Relaxed structures from a DFT study of these cases:
- bulk tetragonal (P4mm) KNbO3; stress-free
- bulk rock-salt VN; stress-free
- a shorted capacitor of tetragonal (P4mm) KNbO3 (001) between VN(001) electrodes; 17 cation planes thick, ending in NbO2, rock-salt VN strained to fit the film, abrupt single-domain model

They can include metastable forms, forms that only their symmetry keeps from distorting, and reference structures, such as a clean host or a free molecule. Many lattices were held, and may come from another functional. Learned potentials proposed many of the starting structures, and made any amorphous part.

A periodic stack of film and electrode (8 K, 10 N, 9 Nb, 26 O and 10 V atoms), relaxed in r2SCAN+rVV10 with its third lattice vector free:
63
Lattice="3.9696 0 0 0 3.9696 0 0 0 45.2293" pbc="T T T"
O 1.985 0 1.881
O 0 1.985 1.881
Nb 1.985 1.985 2.084
O 1.985 1.985 3.925
K 0 0 4.049
O 1.985 0 5.973
O 0 1.985 5.973
Nb 1.985 1.985 6.149
O 1.985 1.985 8
K 0 0 8.11
O 1.985 0 10.042
O 0 1.985 10.042
Nb 1.985 1.985 10.206
O 1.985 1.985 12.065
K 0 0 12.167
O 1.985 0 14.104
O 0 1.985 14.104
Nb 1.985 1.985 14.258
O 1.985 1.985 16.125
K 0 0 16.218
O 1.985 0 18.16
O 0 1.985 18.16
Nb 1.985 1.985 18.302
O 1.985 1.985 20.179
K 0 0 20.258
O 1.985 0 22.209
O 0 1.985 22.209
Nb 1.985 1.985 22.333
O 1.985 1.985 24.227
K 0 0 24.29
O 1.985 0 26.255
O 0 1.985 26.255
Nb 1.985 1.985 26.344
K 0 0 28.293
O 1.985 1.985 28.265
O 1.985 0 30.294
O 0 1.985 30.294
Nb 1.985 1.985 30.327
V 1.985 0 32.347
V 0 1.985 32.347
N 0 0 32.372
N 1.985 1.985 32.537
V 0 0 34.406
N 1.985 0 34.449
N 0 1.985 34.449
V 1.985 1.985 34.721
V 1.985 0 36.468
V 0 1.985 36.468
N 0 0 36.713
N 1.985 1.985 36.772
N 1.985 0 38.709
N 0 1.985 38.709
V 0 0 38.903
V 1.985 1.985 38.947
V 1.985 0 40.795
V 0 1.985 40.795
N 0 0 40.909
N 1.985 1.985 40.983
O 1.985 0 42.957
O 0 1.985 42.957
Nb 1.985 1.985 43.222
O 1.985 1.985 45.054
K 0 0 45.201
